Relaxed structures from a DFT study of these cases:
- an O vacancy with 2 N in place of 2 O beside it near the interface of amorphous SiO2 on amorphous InGaZnO4 (model 2)
- an O vacancy near the interface of amorphous SiO2 on amorphous InGaZnO4 (model 2)

They can include metastable forms and reference structures, such as a clean host or a free molecule. Learned potentials proposed many of the starting structures, and made any amorphous part.

A periodic cell (Ga20In20N2O147Si35Zn20, charge +4), relaxed in r2SCAN:
244
Lattice="11 0 0 0 11 0 0 0 26.7144" pbc="T T T"
In 8.45 5.846 0.022
O 7.027 1.433 0.08
O 7.291 3.94 0.525
Zn 10.758 3.52 0.619
O 6.673 6.921 0.629
O 9.669 10.47 0.73
Zn 5.843 0.156 0.819
O 6.751 9.475 0.823
Ga 2.55 10.507 1.016
Zn 2.741 7.6 1.147
O 9.78 7.722 1.107
O 4.212 0.063 1.748
Zn 2.427 2.543 1.682
O 3.979 6.259 1.664
O 1.472 9.173 1.754
O 9.802 2.432 2.036
O 1.107 4.079 2.022
O 9.129 5.324 2.012
In 8.516 9.131 2.043
Zn 10.583 0.586 2.068
O 1.56 0.861 2.143
Zn 10.807 6.542 2.22
In 7.997 3.47 2.508
In 5.764 6.668 2.511
O 1.533 6.836 2.948
O 3.576 3.283 2.983
In 2.866 5.221 3.127
O 6.693 2.011 3.236
O 7.516 7.671 3.349
O 9.143 10.71 3.341
Ga 4.615 10.286 3.423
O 6.838 5.104 3.613
Ga 1.697 8.594 3.567
In 0.087 3.39 3.699
Ga 8.58 6.025 3.714
O 3.6 8.77 3.667
O 6.432 10.214 3.701
Zn 4.919 2.374 3.949
Ga 7.599 0.62 4.029
Zn 1.994 0.722 4.095
O 9.228 4.066 4.347
O 10.124 6.82 4.283
O 4.5 6.273 4.4
O 3.916 0.64 4.479
O 0.988 9.985 4.586
O 0.481 1.704 4.798
Zn 10.196 0.044 5.028
Zn 6.925 8.716 5.026
O 1.733 4.65 5.056
Ga 5.842 5.226 5.262
Ga 3.792 7.727 5.428
O 8.6 1.221 5.452
O 4.776 3.665 5.586
O 1.88 7.806 5.561
In 0.429 6.29 5.851
O 5.065 9.065 5.927
Ga 2.946 3.68 6.123
O 6.72 6.828 6.056
O 8.275 9.502 6.192
In 9.037 3.122 6.254
In 4.299 0.125 6.545
O 2.68 1.863 6.547
O 7.219 4.329 6.461
Ga 1.132 9.458 6.475
O 6.11 1.077 6.583
O 9.753 5.464 6.85
O 0.006 10.935 6.87
Ga 0.85 1.573 6.956
Ga 8.016 5.937 7.001
Zn 5.959 2.892 7.129
O 10.974 3.174 7.061
O 4.046 6.725 7.079
Zn 7.852 0.326 7.189
O 2.728 9.911 7.308
Zn 5.593 7.861 7.465
O 10.912 8.252 7.467
Ga 9.111 8.742 7.596
O 3.193 4.107 7.916
O 8.552 2.017 8.081
Zn 10.816 4.587 8.333
O 1.175 6.014 8.263
Ga 3.086 5.925 8.415
O 8.194 7.157 8.426
Zn 3.142 2.331 8.695
O 4.306 0.755 8.783
O 1.327 1.643 8.877
O 6.293 3.608 8.939
O 8.466 9.943 8.862
O 5.442 8.893 9.027
Ga 0.753 7.703 9.219
In 3.469 9.701 9.236
Ga 7.96 2.963 9.504
O 9.189 4.444 9.638
O 2.659 7.7 9.646
Ga 8.916 6.246 9.943
O 0.72 9.504 9.888
O 4.13 5.7 9.993
Zn 9.934 10.286 10.048
Ga 0.303 1.919 10.268
Ga 5.367 4.405 10.268
In 7.06 8.904 10.291
O 10.474 7.082 10.425
In 5.253 1.127 10.597
O 4.213 2.974 10.792
O 7.351 1.845 10.87
O 7.901 7.1 11.23
O 3.43 10.7 11.159
O 10.705 0.622 11.328
Ga 3.516 7.009 11.257
N 0.597 3.482 11.4
O 8.725 9.668 11.546
O 6.114 10.432 11.474
N 1.69 2.914 11.579
O 6.484 4.713 11.672
In 1.437 10.229 11.706
O 5.201 7.677 11.85
Ga 3.292 3.807 12.225
In 7.782 0.419 12.375
O 2.728 5.657 12.435
O 2.644 8.421 12.402
In 9.548 8.001 12.465
Zn 10.856 4.83 12.574
In 4.521 9.513 12.653
In 6.662 6.405 12.882
Zn 6.422 3.474 13.21
O 10.714 6.491 13.25
O 6.178 1.6 13.422
Zn 1.395 7.339 13.429
O 0.218 9.23 13.363
O 4.522 3.974 13.539
O 1.605 0.37 13.656
O 10.092 3.336 13.776
O 8.08 7.55 13.992
O 7.781 4.603 14.113
O 8.438 10.97 14.199
O 5.132 10.402 14.333
In 0.525 2.032 14.43
In 3.575 5.527 14.488
O 5.3 6.737 14.541
Si 0.846 10.192 14.515
O 2.068 3.38 14.617
Si 5.43 0.917 14.735
Si 8.983 3.893 14.919
O 4.035 1.681 15.107
O 2.215 6.906 15.198
O 10.762 0.164 15.315
Si 9.19 10.581 15.523
Si 8.183 7.862 15.597
O 1.692 9.424 15.607
O 8.473 2.576 15.704
O 9.346 8.989 15.735
Si 3.115 2.801 15.751
O 9.932 4.714 15.969
Si 5.347 7.561 15.971
O 4.099 8.571 16.039
O 6.293 1.146 16.084
O 6.719 8.373 16.091
Si 2.544 8.178 16.192
O 3.901 4.179 16.258
O 8.494 6.666 16.605
Si 7.704 1.561 16.73
O 8.63 0.245 16.856
O 2.162 2.178 16.894
O 5.007 6.407 17.07
Si 9.469 5.578 17.289
O 6.259 4.157 17.483
Si 4.832 4.857 17.474
O 2.179 7.882 17.701
O 0.353 0.91 18.236
O 7.622 2.16 18.212
O 10.598 6.3 18.182
O 8.678 4.605 18.292
Si 1.667 1.872 18.424
Si 7.381 3.708 18.588
O 4.038 4.611 18.825
O 1.252 3.259 19.135
O 2.829 1.099 19.253
Si 2.467 8.001 19.297
O 9.845 9.793 19.258
Si 10.692 0.164 19.529
O 2.983 9.476 19.658
Si 10.808 6.589 19.793
O 3.611 6.984 19.759
O 1.098 7.54 19.996
O 6.923 3.883 20.09
Si 3.788 5.455 20.206
O 9.737 1.2 20.337
Si 2.553 10.883 20.322
O 9.604 7.459 20.444
O 10.993 5.139 20.511
O 0.954 10.851 20.513
Si 1.147 3.998 20.587
Si 9.236 9.03 20.598
O 2.526 4.772 20.917
O 7.641 9.118 20.913
O 5.069 5.418 21.146
Si 6.31 4.453 21.469
O 3.267 0.137 21.739
O 0.948 2.834 21.701
Si 9.303 0.631 21.802
O 9.794 10.034 21.807
O 7.688 0.583 21.934
O 5.533 9.945 22.176
Si 7.13 10.052 22.163
O 5.746 3.164 22.257
O 7.376 5.328 22.257
O 9.998 1.543 22.939
Si 4.319 10.723 22.893
Si 0.448 2.255 23.121
O 8.759 7.381 23.282
O 9.652 4.983 23.4
Si 8.271 5.84 23.488
O 4.937 1.028 23.629
O 7.733 9.704 23.639
Si 5.286 2.597 23.668
O 1.347 1.194 23.994
O 3.659 9.797 24.048
O 3.916 3.324 24.208
O 0.509 3.455 24.196
O 0.971 5.98 24.269
Si 8.805 8.659 24.269
Si 10.81 4.868 24.483
O 6.471 2.905 24.748
O 10.252 9.185 24.696
O 3.261 7.275 24.772
O 7.576 5.631 24.906
Si 3.947 8.688 25.185
O 5.551 8.457 25.312
Si 2.093 6.332 25.37
Si 1.161 1.28 25.608
Si 3.459 3.495 25.735
O 8.128 8.204 25.711
O 2.756 4.929 25.961
O 10.277 4.881 26.043
O 10.726 1.83 26.181
O 1.455 10.822 26.249
O 2.348 2.339 26.269
Si 6.39 2.926 26.36
Si 6.681 8.267 26.421
Zn 8.964 1.006 26.548
O 1.345 7.148 26.563
In 0.031 8.961 26.575
O 4.768 3.129 26.687
O 3.49 9.123 26.686

A periodic cell (Ga20In20N2O147Si35Zn20, charge +2), relaxed in r2SCAN:
244
Lattice="11 0 0 0 11 0 0 0 26.7144" pbc="T T T"
O 4.804 3.181 0.003
O 3.555 9.085 0.006
In 8.486 5.828 0.067
Zn 9.09 1.158 0.192
O 7.059 1.484 0.163
Zn 10.813 3.515 0.603
O 7.3 3.987 0.576
O 6.738 6.924 0.696
Zn 5.939 0.16 0.856
O 6.846 9.479 0.867
O 9.815 10.516 0.915
Ga 2.623 10.489 1.035
Zn 2.793 7.558 1.163
O 9.826 7.761 1.195
Zn 2.459 2.536 1.695
O 4.072 6.258 1.723
O 4.309 0.013 1.755
O 9.665 2.37 1.808
O 1.582 9.135 1.797
O 1.133 4.053 2.002
O 1.703 0.823 2.117
O 9.19 5.33 2.069
In 8.587 9.191 2.157
Zn 10.851 6.561 2.276
Zn 10.681 0.676 2.363
In 8.039 3.458 2.564
In 5.854 6.658 2.593
O 3.597 3.271 3.021
O 1.61 6.797 2.955
In 2.978 5.228 3.19
O 6.751 2.018 3.365
O 7.597 7.647 3.436
Ga 4.699 10.245 3.419
O 9.123 10.756 3.475
Ga 1.82 8.549 3.604
O 6.921 5.082 3.682
O 3.719 8.718 3.723
In 0.227 3.542 3.785
Ga 8.662 5.991 3.812
O 6.499 10.195 3.754
Zn 4.953 2.36 3.965
Zn 2.073 0.731 4.127
Ga 7.583 0.636 4.271
O 0.371 1.601 4.346
O 9.325 4.051 4.391
O 10.223 6.766 4.369
O 3.992 0.593 4.478
O 4.614 6.23 4.487
O 1.08 9.951 4.596
Zn 10.23 0.05 5.107
O 1.77 4.609 5.066
Zn 7.016 8.68 5.08
Ga 5.978 5.182 5.375
Ga 3.901 7.671 5.517
O 8.723 1.295 5.588
O 4.802 3.635 5.615
O 1.994 7.75 5.573
In 0.458 6.287 5.998
O 5.193 8.978 6.004
Ga 2.963 3.598 6.14
O 8.408 9.542 6.104
O 6.897 6.676 6.244
O 6.25 0.953 6.4
O 2.688 1.767 6.429
In 9.246 3.178 6.38
Ga 1.221 9.428 6.435
In 4.399 0.045 6.528
O 7.295 4.19 6.497
O 0.122 10.931 6.883
Zn 6.029 2.755 7.006
O 9.857 5.316 7.049
Ga 1.026 1.465 7.25
O 0.21 3.094 7.163
O 4.216 6.661 7.182
Zn 7.986 0.411 7.273
O 2.801 9.859 7.299
Ga 8.079 5.705 7.395
O 10.952 8.262 7.394
Zn 5.799 7.785 7.536
Ga 9.15 8.785 7.548
O 3.129 4.05 7.929
O 1.327 6.107 8.063
O 8.668 2.099 8.205
Ga 3.149 5.886 8.426
O 8.207 7.388 8.454
Zn 0.257 4.499 8.572
O 4.452 0.675 8.69
Zn 3.322 2.33 8.823
O 8.548 10.098 8.765
O 6.036 3.312 8.884
O 1.58 1.454 9.037
Ga 0.784 7.723 9.119
O 5.51 8.859 9.069
O 8.278 4.844 9.234
In 3.549 9.685 9.227
Ga 7.807 3.02 9.49
O 2.703 7.69 9.626
O 0.653 9.421 9.934
Ga 8.765 6.429 10.012
Zn 9.996 10.463 9.986
O 10.555 6.725 10.08
Ga 5.328 4.303 10.233
O 3.837 5.436 10.207
In 7.17 9.081 10.239
Ga 0.509 2.111 10.326
In 5.266 1.087 10.59
N 0.26 3.975 10.64
O 4.136 2.854 10.69
O 7.303 1.887 10.893
O 3.441 10.722 11.102
O 10.799 0.738 11.253
Ga 3.338 7.093 11.328
O 7.878 7.315 11.35
O 6.491 4.718 11.548
O 8.765 9.881 11.459
O 6.136 10.44 11.541
N 1.391 3.249 11.586
Ga 3.047 4.12 11.712
Zn 0.057 5.578 11.662
In 1.409 10.317 11.708
O 5.046 7.596 11.91
O 2.286 5.87 12.343
O 2.554 8.569 12.41
In 7.793 0.557 12.462
In 4.496 9.507 12.628
In 6.563 6.345 12.903
In 9.275 8.419 12.854
O 10.543 6.78 12.974
Zn 6.136 3.519 13.137
O 4.27 4.228 13.097
O 0.16 9.43 13.408
O 6.15 1.631 13.467
In 0.622 2.574 13.488
Zn 1.192 7.57 13.466
O 1.435 0.618 13.65
O 9.667 3.011 13.666
O 7.521 4.551 14.101
O 7.922 7.441 14.136
O 8.376 10.445 14.078
O 4.933 10.462 14.312
In 3.266 5.485 14.384
O 5.114 6.63 14.558
Si 0.732 10.463 14.565
Si 5.234 0.974 14.69
O 3.862 1.841 14.824
O 1.935 3.636 14.761
Si 8.764 3.751 14.808
O 2.068 7.037 15.149
O 10.541 0.101 15.431
O 1.722 9.635 15.52
Si 9.064 10.428 15.545
O 8.13 2.567 15.727
Si 3.003 2.852 15.717
Si 8.033 7.73 15.748
O 9.751 4.628 15.81
O 9.208 8.841 15.894
Si 5.192 7.476 15.967
O 4.028 8.576 16.01
O 5.956 1.169 16.125
Si 2.448 8.319 16.116
O 3.949 4.152 16.165
O 6.571 8.263 16.181
O 8.275 0.14 16.73
Si 7.422 1.506 16.712
O 8.328 6.509 16.731
O 2.319 2.13 16.96
O 4.858 6.386 17.119
Si 9.396 5.394 17.217
Si 4.791 4.814 17.433
O 6.263 4.218 17.523
O 2.068 8.043 17.637
O 10.539 6.146 18.101
O 0.422 0.838 18.25
O 7.385 2.043 18.231
O 8.74 4.339 18.24
Si 1.731 1.811 18.433
Si 7.347 3.618 18.587
O 3.987 4.492 18.776
O 1.276 3.189 19.14
Si 2.419 7.97 19.219
O 2.863 1.031 19.305
O 9.867 9.755 19.252
Si 10.738 0.111 19.532
O 3.546 6.899 19.606
Si 10.769 6.497 19.698
O 2.985 9.389 19.721
O 1.054 7.458 19.894
O 6.99 3.877 20.114
Si 3.767 5.396 20.121
O 9.781 1.148 20.34
O 9.582 7.394 20.367
Si 2.575 10.813 20.36
O 10.982 5.075 20.469
O 0.975 10.783 20.545
Si 1.153 3.951 20.57
Si 9.254 8.972 20.58
O 2.523 4.747 20.899
O 7.666 9.074 20.932
O 5.071 5.405 21.042
Si 6.325 4.482 21.453
O 0.976 2.801 21.701
O 3.293 0.07 21.775
Si 9.366 0.572 21.808
O 9.828 9.963 21.799
O 7.751 0.542 21.948
O 5.588 9.936 22.208
Si 7.186 10.017 22.19
O 5.779 3.211 22.286
O 7.345 5.393 22.274
O 10.071 1.473 22.943
Si 4.372 10.714 22.922
Si 0.496 2.232 23.133
O 8.821 7.372 23.318
O 9.651 4.967 23.396
Si 8.282 5.844 23.508
O 4.973 1.051 23.613
Si 5.33 2.618 23.691
O 7.784 9.673 23.667
O 1.432 1.206 24.005
O 3.75 9.796 24.102
O 3.963 3.349 24.228
O 0.528 3.463 24.169
O 0.987 5.984 24.274
Si 8.867 8.647 24.315
Si 10.823 4.867 24.473
O 6.502 2.902 24.789
O 3.297 7.272 24.78
O 10.308 9.17 24.756
O 7.605 5.631 24.933
Si 4.015 8.665 25.225
Si 2.108 6.344 25.377
O 5.617 8.422 25.368
Si 1.243 1.262 25.626
Si 3.5 3.514 25.756
O 8.19 8.178 25.751
O 2.773 4.939 25.969
O 10.297 4.884 26.034
O 10.833 1.842 26.174
O 1.546 10.795 26.24
O 2.429 2.33 26.273
Si 6.425 2.952 26.407
Si 6.755 8.263 26.482
O 1.379 7.159 26.576
In 0.066 9.016 26.664

A periodic cell (Ga20In20N2O147Si35Zn20), relaxed in r2SCAN:
244
Lattice="11 0 0 0 11 0 0 0 26.7144" pbc="T T T"
O 4.774 3.165 0
In 0.059 9.02 0.002
O 7 1.464 0.132
In 8.447 5.84 0.084
O 3.53 9.109 0.053
Zn 9.037 1.128 0.192
O 7.25 3.991 0.551
Zn 10.71 3.508 0.699
O 6.706 6.95 0.696
O 6.841 9.514 0.879
O 9.796 10.509 0.922
Zn 5.915 0.194 0.977
Ga 2.576 10.536 1.085
Zn 2.745 7.608 1.231
O 9.806 7.733 1.203
O 9.503 2.336 1.75
O 4.029 6.286 1.704
O 4.26 0.027 1.807
Zn 2.309 2.595 1.782
O 1.504 9.182 1.81
O 1.65 0.851 2.143
O 0.963 4.074 2.146
O 9.099 5.332 2.063
In 8.579 9.171 2.164
Zn 10.809 6.468 2.277
Zn 10.595 0.737 2.417
In 7.951 3.469 2.56
In 5.805 6.681 2.588
O 1.56 6.843 2.92
O 3.57 3.351 2.955
In 2.927 5.286 3.213
O 6.631 2.006 3.285
O 7.56 7.661 3.431
O 9.028 10.765 3.448
Ga 4.599 10.277 3.494
Ga 1.673 8.581 3.64
O 6.827 5.097 3.673
O 3.577 8.771 3.723
Ga 8.582 5.998 3.819
O 6.405 10.201 3.754
Zn 4.858 2.401 3.968
In 0.201 3.607 4.07
Ga 7.493 0.644 4.206
Zn 1.944 0.765 4.208
O 0.201 1.588 4.255
O 9.193 4.081 4.357
O 4.537 6.3 4.435
O 10.189 6.703 4.359
O 3.886 0.652 4.508
O 0.932 9.992 4.622
O 1.773 4.707 5.085
Zn 6.975 8.708 5.115
Zn 10.053 0.023 5.168
Ga 5.848 5.244 5.367
O 8.566 1.342 5.531
Ga 3.793 7.753 5.474
O 4.709 3.651 5.592
O 1.868 7.802 5.554
O 5.094 9.072 5.954
O 8.456 9.578 6.034
In 0.319 6.398 6.103
Ga 2.904 3.64 6.173
O 6.775 6.784 6.162
In 8.956 3.276 6.315
O 2.474 1.831 6.377
O 6.142 1.008 6.496
O 7.078 4.31 6.537
Ga 1.104 9.51 6.479
In 4.284 0.123 6.566
O 0.037 3.258 6.77
O 0.035 0.037 6.918
O 4.096 6.719 7.048
Zn 5.928 2.817 7.11
O 9.606 5.451 7.091
Ga 0.807 1.652 7.245
Zn 7.91 0.496 7.301
O 2.717 9.874 7.278
O 10.876 8.3 7.406
Ga 7.834 5.896 7.489
Zn 5.659 7.867 7.507
Ga 9.045 8.86 7.592
O 3.147 4.104 7.931
O 8.635 2.196 8.104
O 1.175 6.027 8.123
Zn 10.878 4.459 8.407
Ga 3.103 5.957 8.373
O 7.978 7.587 8.443
O 4.201 0.78 8.668
O 8.516 10.234 8.747
O 1.205 2.019 9.037
Zn 3.103 2.429 8.971
O 6.103 3.009 9.044
O 5.407 8.94 9.033
O 7.67 5.028 9.194
Ga 0.727 7.718 9.172
In 3.447 9.706 9.22
Ga 8.171 3.104 9.616
O 2.652 7.64 9.558
O 4.345 5.777 9.812
O 0.689 9.522 9.82
Zn 9.934 10.511 10
Ga 5.47 4.378 10.127
N 9.947 3.967 10.196
Ga 9.042 5.829 10.178
O 10.4 7.063 10.23
In 7.104 8.743 10.243
In 5.516 1.264 10.255
Ga 0.236 2.46 10.555
O 4.101 2.992 10.644
O 7.529 1.893 10.928
O 3.38 10.755 11.05
Ga 3.706 7.036 11.147
O 10.754 0.793 11.251
O 8.041 6.925 11.33
O 6.147 10.525 11.286
O 8.741 9.606 11.43
In 1.408 10.322 11.607
O 6.337 4.645 11.697
O 5.391 7.75 11.755
N 1.275 3.252 11.943
Ga 3.066 3.776 11.979
Zn 10.846 4.637 12.193
In 7.806 0.384 12.344
O 2.893 5.723 12.262
O 2.758 8.427 12.252
In 9.618 7.947 12.4
In 4.559 9.62 12.465
In 6.749 6.316 12.893
O 10.842 6.36 12.931
Zn 1.509 7.218 13.135
Zn 6.228 3.41 13.178
O 0.263 9.195 13.233
O 4.265 3.729 13.387
O 6.252 1.55 13.49
O 1.681 0.303 13.574
In 0.76 2.215 13.72
O 9.952 3.265 13.678
O 8.215 7.427 14.022
O 7.65 4.552 14.099
O 5.131 10.336 14.247
O 8.347 10.717 14.157
In 3.506 5.341 14.362
Si 0.847 10.172 14.415
O 5.277 6.557 14.468
Si 5.434 0.83 14.72
Si 8.916 3.827 14.82
O 2.004 3.381 14.913
O 2.215 6.822 15.044
O 4.028 1.586 15.079
O 10.736 0.08 15.17
O 1.683 9.357 15.504
Si 9.22 10.505 15.456
Si 8.207 7.794 15.604
O 8.327 2.586 15.687
Si 3.174 2.718 15.804
Si 5.337 7.452 15.845
O 9.345 8.925 15.819
O 9.836 4.694 15.886
O 4.099 8.471 15.9
Si 2.538 8.094 16.023
O 6.696 8.282 15.973
O 6.26 0.997 16.119
O 4.087 4.081 16.179
Si 7.683 1.495 16.686
O 8.443 6.635 16.7
O 8.686 0.238 16.779
O 5.048 6.369 17.033
O 2.532 2.112 17.134
Si 9.448 5.497 17.246
Si 4.88 4.818 17.419
O 6.312 4.164 17.604
O 2.227 7.81 17.57
O 10.598 6.218 18.145
O 7.604 2.065 18.2
O 0.508 0.866 18.291
O 8.762 4.483 18.299
Si 1.809 1.846 18.527
Si 7.452 3.612 18.617
O 3.993 4.593 18.732
O 1.306 3.231 19.191
Si 2.502 7.965 19.156
O 9.876 9.784 19.269
Si 10.776 0.123 19.537
O 2.895 1.1 19.48
O 3.004 9.446 19.545
Si 10.845 6.558 19.73
O 3.64 6.972 19.695
O 1.131 7.525 19.87
Si 3.843 5.438 20.115
O 7.085 3.764 20.164
O 9.838 1.175 20.351
O 9.664 7.439 20.429
Si 2.59 10.775 20.369
O 0.076 5.149 20.52
Si 1.225 4.002 20.616
Si 9.293 9.008 20.611
O 0.992 10.722 20.551
O 2.619 4.773 20.918
O 5.189 5.402 20.968
O 7.702 9.092 20.964
Si 6.383 4.439 21.451
Si 9.393 0.613 21.815
O 1.028 2.86 21.752
O 9.855 10.007 21.825
O 3.29 10.913 21.801
O 7.775 0.569 21.944
Si 7.225 10.042 22.22
O 5.73 3.227 22.291
O 7.395 5.349 22.28
O 5.629 9.933 22.265
O 10.08 1.536 22.941
Si 4.381 10.681 22.958
Si 0.513 2.273 23.168
O 8.789 7.391 23.325
O 9.675 4.997 23.436
Si 8.292 5.849 23.526
O 4.93 1.065 23.586
Si 5.279 2.631 23.697
O 7.838 9.722 23.693
O 1.419 1.224 24.033
O 3.912 3.347 24.246
O 0.539 3.49 24.214
O 3.749 9.802 24.151
O 0.989 6.004 24.316
Si 8.877 8.651 24.344
Si 10.829 4.888 24.533
O 6.463 2.91 24.776
O 3.298 7.285 24.824
O 10.33 9.128 24.782
O 7.594 5.64 24.936
Si 4 8.68 25.286
Si 2.108 6.361 25.426
O 5.606 8.456 25.39
Si 1.209 1.283 25.66
Si 3.462 3.512 25.786
O 8.171 8.195 25.762
O 2.763 4.95 26.001
O 10.284 4.893 26.081
O 10.79 1.853 26.184
O 2.375 2.359 26.305
O 1.535 10.817 26.256
Si 6.387 2.939 26.4
Si 6.742 8.299 26.505
O 1.367 7.174 26.608

A periodic cell (Ga20In20N2O147Si35Zn20, charge +4), relaxed in r2SCAN:
244
Lattice="11 0 0 0 11 0 0 0 26.7144" pbc="T T T"
O 4.798 3.146 0.002
O 7.052 1.424 0.071
In 8.493 5.795 0.119
O 3.583 8.998 0.13
Zn 10.85 3.473 0.612
O 7.325 3.905 0.605
Zn 5.877 0.133 0.79
O 6.782 6.893 0.752
O 9.684 10.45 0.799
O 6.756 9.442 0.886
Ga 2.602 10.427 1.042
Zn 2.779 7.467 1.203
O 9.803 7.722 1.225
Zn 2.542 2.461 1.688
O 4.057 6.138 1.699
O 4.264 0.053 1.766
O 1.509 9.124 1.81
O 1.229 4.006 2.005
Zn 10.606 0.553 2.142
O 1.603 0.806 2.14
O 9.881 2.413 2.056
O 9.196 5.28 2.117
In 8.512 9.136 2.132
Zn 10.84 6.526 2.299
In 8.078 3.41 2.583
In 5.835 6.543 2.583
O 1.616 6.745 2.938
O 3.643 3.181 3.05
In 2.949 5.124 3.173
O 6.803 1.994 3.435
O 7.572 7.589 3.432
Ga 4.718 10.23 3.406
O 9.168 10.722 3.414
Ga 1.797 8.497 3.593
In 0.186 3.36 3.658
O 6.955 5.006 3.727
O 3.714 8.706 3.682
O 6.527 10.184 3.738
Ga 8.649 5.969 3.833
Zn 2.06 0.579 4.028
Zn 4.981 2.294 4.016
Ga 7.644 0.594 4.272
O 9.362 3.949 4.419
O 4.64 6.158 4.41
O 10.215 6.731 4.381
O 3.978 0.534 4.519
O 1.036 9.889 4.595
O 0.631 1.69 4.776
Zn 7.027 8.635 5.039
O 1.805 4.543 5.139
Zn 10.1 10.553 5.159
Ga 5.957 5.114 5.382
Ga 3.929 7.635 5.413
O 2.008 7.702 5.498
O 8.79 1.078 5.68
O 4.858 3.576 5.698
In 0.525 6.224 5.931
O 8.614 9.296 5.947
O 5.276 8.886 5.952
Ga 3.039 3.622 6.235
In 9.251 3.017 6.309
O 6.933 6.49 6.281
O 6.314 0.868 6.478
Ga 1.272 9.315 6.467
In 4.453 10.953 6.544
Ga 1.004 1.391 6.597
O 2.792 1.792 6.648
O 7.362 3.967 6.597
O 0.166 10.802 6.897
O 9.954 5.122 6.957
O 4.211 6.546 6.959
Zn 5.987 2.652 7.141
O 2.894 9.691 7.231
Zn 7.97 0.23 7.359
Ga 8.145 5.516 7.368
O 0.036 8.147 7.435
O 0.035 2.688 7.481
Zn 5.777 7.612 7.498
Ga 9.201 8.571 7.488
O 3.107 4.021 8.045
O 1.389 6.064 8.071
Zn 0.291 4.509 8.363
Ga 3.276 5.901 8.372
O 8.454 7.113 8.401
O 8.785 1.797 8.516
O 4.388 0.558 8.634
O 8.506 9.84 8.679
Zn 3.013 2.151 8.85
O 5.589 8.714 9.004
O 6.039 2.995 9.093
O 8.396 4.626 9.185
Ga 0.946 7.626 9.199
In 3.639 9.57 9.186
Ga 10.588 1.759 9.274
O 1.397 1.216 9.366
O 2.849 7.593 9.547
Ga 7.818 2.928 9.599
O 4.602 5.791 9.715
Ga 9.116 6.145 9.881
O 0.834 9.36 9.923
Zn 10.015 9.891 9.872
N 10.958 3.539 10.048
Ga 4.999 4.112 10.253
O 10.75 6.782 10.403
In 7.073 8.678 10.421
In 5.214 1.073 10.509
O 3.907 2.689 10.669
O 10.245 0.637 10.814
O 3.555 10.643 11.049
In 1.451 0.032 11.1
Ga 3.892 7.024 11.123
O 7.518 2.132 11.245
N 0.364 3.53 11.201
O 8.123 6.763 11.254
O 8.888 9.261 11.416
O 6.365 10.555 11.351
O 5.587 7.778 11.805
In 8.379 0.29 11.88
O 5.81 4.54 11.898
O 3.044 5.6 11.962
Ga 1.332 4.883 12.141
O 3.049 8.278 12.311
In 9.888 7.595 12.407
In 4.617 9.588 12.66
Zn 6.987 3.125 12.818
In 6.839 6.207 12.819
O 1.429 0.323 13.235
O 0.348 6.084 13.171
O 2.149 3.687 13.329
In 4.144 4.307 13.334
O 0.267 8.952 13.283
Zn 1.775 7.462 13.4
O 8.021 4.545 13.638
O 5.335 2.583 13.689
O 8.25 0.456 13.868
O 8.421 7.232 13.889
O 10.154 3.117 13.99
In 0.936 2.192 14.105
O 4.92 10.946 14.073
O 5.195 6.036 14.202
Si 0.758 10.156 14.232
Si 4.932 1.377 14.742
Si 9.015 3.913 14.769
O 10.641 0.106 14.966
Si 9.005 10.864 15.148
O 3.376 1.83 15.152
Zn 0.761 5.251 15.191
O 3.919 8.221 15.203
O 1.704 6.934 15.347
Si 8.063 7.904 15.327
O 6.453 8.1 15.259
Si 5.136 7.171 15.392
O 8.883 9.273 15.388
O 1.756 9.584 15.366
O 8.029 3.048 15.697
O 1.372 3.44 15.82
O 9.822 5.009 15.802
O 5.93 1.478 16.026
Si 2.465 8.234 15.969
O 3.918 4.196 16.136
Si 2.866 2.95 16.234
O 8.445 0.578 16.464
Si 7.423 1.82 16.577
O 8.378 6.973 16.605
O 4.998 6.466 16.823
Si 9.283 5.78 17.213
Si 4.648 4.995 17.382
O 2.629 8.232 17.546
O 2.865 2.224 17.634
O 5.986 4.283 17.834
O 7.464 2.253 18.127
O 8.503 4.722 18.103
O 10.486 6.376 18.102
O 0.604 1.007 18.453
Si 7.297 3.778 18.624
O 3.624 5.017 18.611
Si 1.851 2.004 18.856
Si 2.599 8.228 19.176
O 1.236 3.417 19.314
O 9.829 9.97 19.276
Si 10.767 0.259 19.635
O 1.134 7.72 19.614
Si 10.842 6.762 19.674
O 3.001 9.703 19.659
O 3.653 7.237 19.877
O 2.808 1.346 19.977
Si 3.762 5.649 20.116
O 7.217 3.861 20.214
O 9.805 1.314 20.424
O 9.677 7.621 20.402
O 0.072 5.397 20.524
Si 9.24 9.163 20.6
Si 2.511 10.895 20.629
Si 1.183 4.227 20.713
O 0.908 10.783 20.704
O 5.186 5.383 20.78
O 2.594 4.975 21.001
O 7.65 9.198 20.953
Si 6.363 4.501 21.429
Si 9.32 0.725 21.864
O 0.934 3.098 21.86
O 9.768 10.118 21.858
O 7.705 0.656 22.019
O 3.159 10.87 22.082
Si 7.18 10.107 22.239
O 5.714 3.278 22.265
O 7.276 5.436 22.349
O 5.585 9.966 22.306
O 10.025 1.618 23.013
Si 4.39 10.708 23.083
Si 0.462 2.35 23.207
O 8.779 7.396 23.358
O 9.605 4.974 23.478
O 4.983 1.102 23.647
Si 8.238 5.871 23.563
Si 5.311 2.673 23.677
O 7.788 9.741 23.716
O 1.385 1.254 24.02
O 3.936 3.373 24.238
O 0.939 6.007 24.305
Si 8.847 8.678 24.338
O 0.489 3.478 24.357
O 3.854 9.874 24.358
Si 10.781 4.898 24.55
O 6.496 2.97 24.77
O 3.244 7.292 24.798
O 10.301 9.193 24.764
O 7.582 5.67 25.004
Si 4.025 8.613 25.327
Si 2.082 6.335 25.393
O 5.603 8.265 25.409
Si 1.226 1.244 25.637
Si 3.481 3.51 25.765
O 8.192 8.228 25.795
O 2.751 4.934 25.983
O 10.296 4.901 26.128
O 10.789 1.764 26.239
O 2.403 2.32 26.3
O 1.55 10.778 26.253
Si 6.42 2.935 26.384
Si 6.75 8.21 26.507
Zn 9.007 0.97 26.573
O 1.356 7.132 26.611
In 0.042 8.931 26.655
